Relaxed structures: R-3m PtCoO2(0001) on Pm-3m BaZrO3(110)

11 cells of PtCoO2(0001) on 3 of BaZrO3(110), with [41-50] along [1-11]; the film is strained by +2.7% and −3.7% in the plane and +0.4% along its normal. The learned potential PET-MAD placed the film on the substrate, for up to three pairs of terminations. DFT then relaxed up to 6 Å on each side of the interface, with the rest of the substrate held and the rest of the film rigid, and the same atoms of each slab alone.

The interface (21 Ba, 22 Co, 107 O, 22 Pt and 21 Zr atoms), relaxed in r2SCAN+rVV10:
193
Lattice="4.1947 5.9322 0 -8.3894 5.9322 0 0 0 44.8" pbc="T T F"
O -6.289 4.788 6.667
O -2.095 4.788 6.667
O 2.1 4.788 6.667
O 0.003 2.798 7.609
O -4.192 8.73 7.609
O 0.003 8.73 7.609
Ba 0.002 0.053 7.662
Zr -2.096 3.191 7.734
Zr 2.099 3.191 7.734
Ba -4.193 5.985 7.662
Ba 0.002 5.985 7.662
Zr -2.096 9.123 7.734
O -6.291 7.266 9.055
O -2.097 7.266 9.055
O 2.098 7.266 9.055
O -2.099 4.259 9.381
O 2.096 4.259 9.381
O -2.099 10.191 9.381
Ba -4.194 2.973 10.711
Ba 0.001 2.973 10.711
O -4.194 5.914 10.664
O 0.001 5.914 10.664
Zr -6.292 5.969 10.665
Zr -2.097 5.969 10.665
Zr 2.097 5.969 10.665
Ba -4.194 8.905 10.711
O -4.194 11.846 10.664
O -2.097 1.483 12.163
O -6.292 4.449 12.163
O -2.097 4.449 12.163
O 2.097 4.449 12.163
O -6.292 7.415 12.163
O -2.097 7.415 12.163
Ba 0 0 13.646
O -4.195 2.966 13.646
Zr -2.097 2.966 13.646
O 0 2.966 13.646
Zr 2.097 2.966 13.646
Ba -4.195 5.932 13.646
Ba 0 5.932 13.646
O -4.195 8.898 13.646
Zr -2.097 8.898 13.646
O -2.097 1.483 15.129
O -6.292 4.449 15.129
O -2.097 4.449 15.129
O 2.097 4.449 15.129
O -6.292 7.415 15.129
O -2.097 7.415 15.129
O 0 0 16.612
Ba -4.195 2.966 16.612
Ba 0 2.966 16.612
Zr -6.292 5.932 16.612
O -4.195 5.932 16.612
Zr -2.097 5.932 16.612
O 0 5.932 16.612
Zr 2.097 5.932 16.612
Ba -4.195 8.898 16.612
O -2.097 1.483 18.096
O -6.292 4.449 18.096
O -2.097 4.449 18.096
O 2.097 4.449 18.096
O -6.292 7.415 18.096
O -2.097 7.415 18.096
Ba 0 0 19.578
O -4.195 2.966 19.578
Zr -2.097 2.966 19.578
O 0 2.966 19.578
Zr 2.097 2.966 19.578
Ba -4.195 5.932 19.578
Ba 0 5.932 19.578
O -4.195 8.898 19.578
Zr -2.097 8.898 19.578
O -2.097 1.483 21.062
O -6.292 4.449 21.062
O -2.097 4.449 21.062
O 2.097 4.449 21.062
O -6.292 7.415 21.062
O -2.097 7.415 21.062
O 0.002 0.08 22.538
Ba -0.014 2.963 22.482
O -4.203 5.978 22.503
Ba -4.19 8.864 22.508
Ba -0.018 8.879 22.52
Zr -6.294 5.889 22.558
Zr -2.116 5.905 22.562
O -0.007 5.895 22.57
Zr 2.1 5.913 22.561
O -2.275 4.321 23.876
O -2.109 10.21 23.895
O 2.285 4.33 23.954
O -6.199 7.351 24.135
O -2.102 7.405 24.149
O 1.984 7.378 24.127
O 0.011 3.049 25.105
Ba -4.215 5.86 25.412
Ba 4.152 5.94 25.385
Ba 0.004 5.991 25.42
Zr 1.986 2.922 25.543
Zr -2.008 3.028 25.576
Zr -2.138 8.866 25.7
O -4.183 3.01 26.026
O -4.282 8.709 26.049
O -6.422 4.81 26.363
O -1.993 4.882 26.352
O 2.01 4.731 26.646
Pt -1.235 2.211 28.032
Pt -6.98 7.333 27.99
Pt -2.057 7.614 28.111
Pt -4.097 3.291 28.191
Pt -4.543 8.722 28.191
Pt 0.944 3.998 28.318
Pt -1.804 4.917 28.311
Pt 3.067 5.384 28.346
Pt -2.414 10.534 28.32
Pt -4.307 6.07 28.374
Pt 0.698 6.7 28.369
O -4.765 8.714 30.24
O -4.054 3.325 30.251
O 0.844 3.838 30.32
O -1.752 4.938 30.331
O 3.25 5.512 30.334
O -2.509 10.36 30.323
O -1.362 2.241 30.375
O -4.433 6.03 30.402
O 0.511 6.558 30.396
O -7.097 7.097 30.36
O -2.132 7.624 30.38
Co -0.32 1.017 31.324
Co -0.733 3.688 31.322
Co -3.387 4.771 31.296
Co 1.57 5.311 31.303
Co -6.069 5.875 31.322
Co -1.112 6.399 31.328
Co -3.754 7.489 31.308
Co 1.2 8.022 31.301
Co -6.443 8.549 31.276
Co -1.481 9.091 31.293
Co -4.132 10.174 31.285
O 0.341 2.468 32.29
O -2.356 3.539 32.286
O 2.623 4.078 32.262
O -5.008 4.614 32.277
O -0.046 5.15 32.288
O -7.682 5.684 32.29
O -2.741 6.227 32.292
O 2.218 6.771 32.283
O -5.402 7.342 32.278
O -0.445 7.867 32.281
O -3.099 8.941 32.278
Pt 0.32 2.456 34.284
Pt -2.349 3.534 34.284
Pt 2.608 4.074 34.284
Pt -5.019 4.613 34.284
Pt -0.061 5.152 34.284
Pt -7.688 5.691 34.284
Pt -2.731 6.231 34.284
Pt 2.227 6.77 34.284
Pt -5.4 7.309 34.284
Pt -0.443 7.849 34.284
Pt -3.112 8.927 34.284
O 0.323 2.451 36.255
O -2.347 3.53 36.255
O 2.611 4.069 36.255
O -5.016 4.608 36.255
O -0.059 5.148 36.255
O -7.685 5.687 36.255
O -2.728 6.226 36.255
O 2.229 6.766 36.255
O -5.397 7.305 36.255
O -0.44 7.844 36.255
O -3.109 8.923 36.255
Co -1.304 2.289 37.262
Co -3.973 3.368 37.262
Co 0.984 3.907 37.262
Co -1.685 4.986 37.262
Co 3.272 5.525 37.262
Co -4.355 6.064 37.262
Co 0.603 6.604 37.262
Co -7.024 7.143 37.262
Co -2.067 7.682 37.262
Co -4.736 8.761 37.262
Co -2.448 10.379 37.262
O -0.274 1.044 38.142
O -2.943 2.122 38.142
O -0.655 3.74 38.142
O -3.325 4.819 38.142
O 1.633 5.358 38.142
O -5.994 5.897 38.142
O -1.037 6.437 38.142
O -3.706 7.515 38.142
O -6.376 8.594 38.142
O -1.418 9.133 38.142
O -4.087 10.212 38.142

The strained slab of R-3m PtCoO2(0001) alone (22 Co, 44 O and 22 Pt atoms), relaxed in r2SCAN+rVV10:
88
Lattice="4.1947 5.9322 0 -8.3894 5.9322 0 0 0 23.04" pbc="T T F"
Pt -1.428 2.122 6.62
Pt -4.097 3.2 6.62
Pt 0.86 3.739 6.62
Pt -1.809 4.818 6.62
Pt 3.149 5.357 6.62
Pt -4.478 5.897 6.62
Pt 0.479 6.436 6.62
Pt -7.148 6.975 6.62
Pt -2.19 7.515 6.62
Pt -4.86 8.593 6.62
Pt -2.572 10.211 6.62
O -1.454 2.105 8.65
O -4.123 3.184 8.65
O 0.834 3.723 8.65
O -1.835 4.801 8.65
O 3.122 5.341 8.65
O -4.504 5.88 8.65
O 0.453 6.419 8.65
O -7.174 6.959 8.65
O -2.216 7.498 8.65
O -4.886 8.576 8.65
O -2.598 10.194 8.65
Co -0.413 0.866 9.623
Co -0.794 3.562 9.623
Co -3.463 4.641 9.623
Co 1.494 5.18 9.623
Co -6.133 5.719 9.623
Co -1.175 6.258 9.623
Co -3.845 7.337 9.623
Co 1.113 7.876 9.623
Co -6.514 8.416 9.623
Co -1.557 8.955 9.623
Co -4.226 10.034 9.623
O 0.246 2.322 10.602
O -2.423 3.401 10.602
O 2.534 3.94 10.602
O -5.093 4.479 10.602
O -0.135 5.019 10.602
O -7.762 5.558 10.602
O -2.805 6.097 10.602
O 2.153 6.636 10.602
O -5.474 7.176 10.602
O -0.517 7.715 10.602
O -3.186 8.793 10.602
Pt 0.245 2.318 12.605
Pt -2.425 3.397 12.605
Pt 2.533 3.936 12.605
Pt -5.094 4.475 12.605
Pt -0.137 5.014 12.605
Pt -7.763 5.554 12.605
Pt -2.806 6.093 12.605
Pt 2.151 6.632 12.605
Pt -5.476 7.172 12.605
Pt -0.518 7.711 12.605
Pt -3.188 8.79 12.605
O 0.247 2.314 14.576
O -2.422 3.392 14.576
O 2.535 3.931 14.576
O -5.092 4.471 14.576
O -0.134 5.01 14.576
O -7.761 5.549 14.576
O -2.804 6.088 14.576
O 2.154 6.628 14.576
O -5.473 7.167 14.576
O -0.516 7.706 14.576
O -3.185 8.785 14.576
Co -1.38 2.152 15.583
Co -4.049 3.23 15.583
Co 0.908 3.77 15.583
Co -1.761 4.848 15.583
Co 3.196 5.387 15.583
Co -4.43 5.927 15.583
Co 0.527 6.466 15.583
Co -7.1 7.005 15.583
Co -2.142 7.545 15.583
Co -4.812 8.623 15.583
Co -2.524 10.241 15.583
O -0.35 0.906 16.463
O -0.731 3.602 16.463
O -3.4 4.681 16.463
O 1.557 5.22 16.463
O -6.07 5.76 16.463
O -1.112 6.299 16.463
O -3.782 7.377 16.463
O 1.176 7.917 16.463
O -6.451 8.456 16.463
O -1.494 8.995 16.463
O -4.163 10.074 16.463
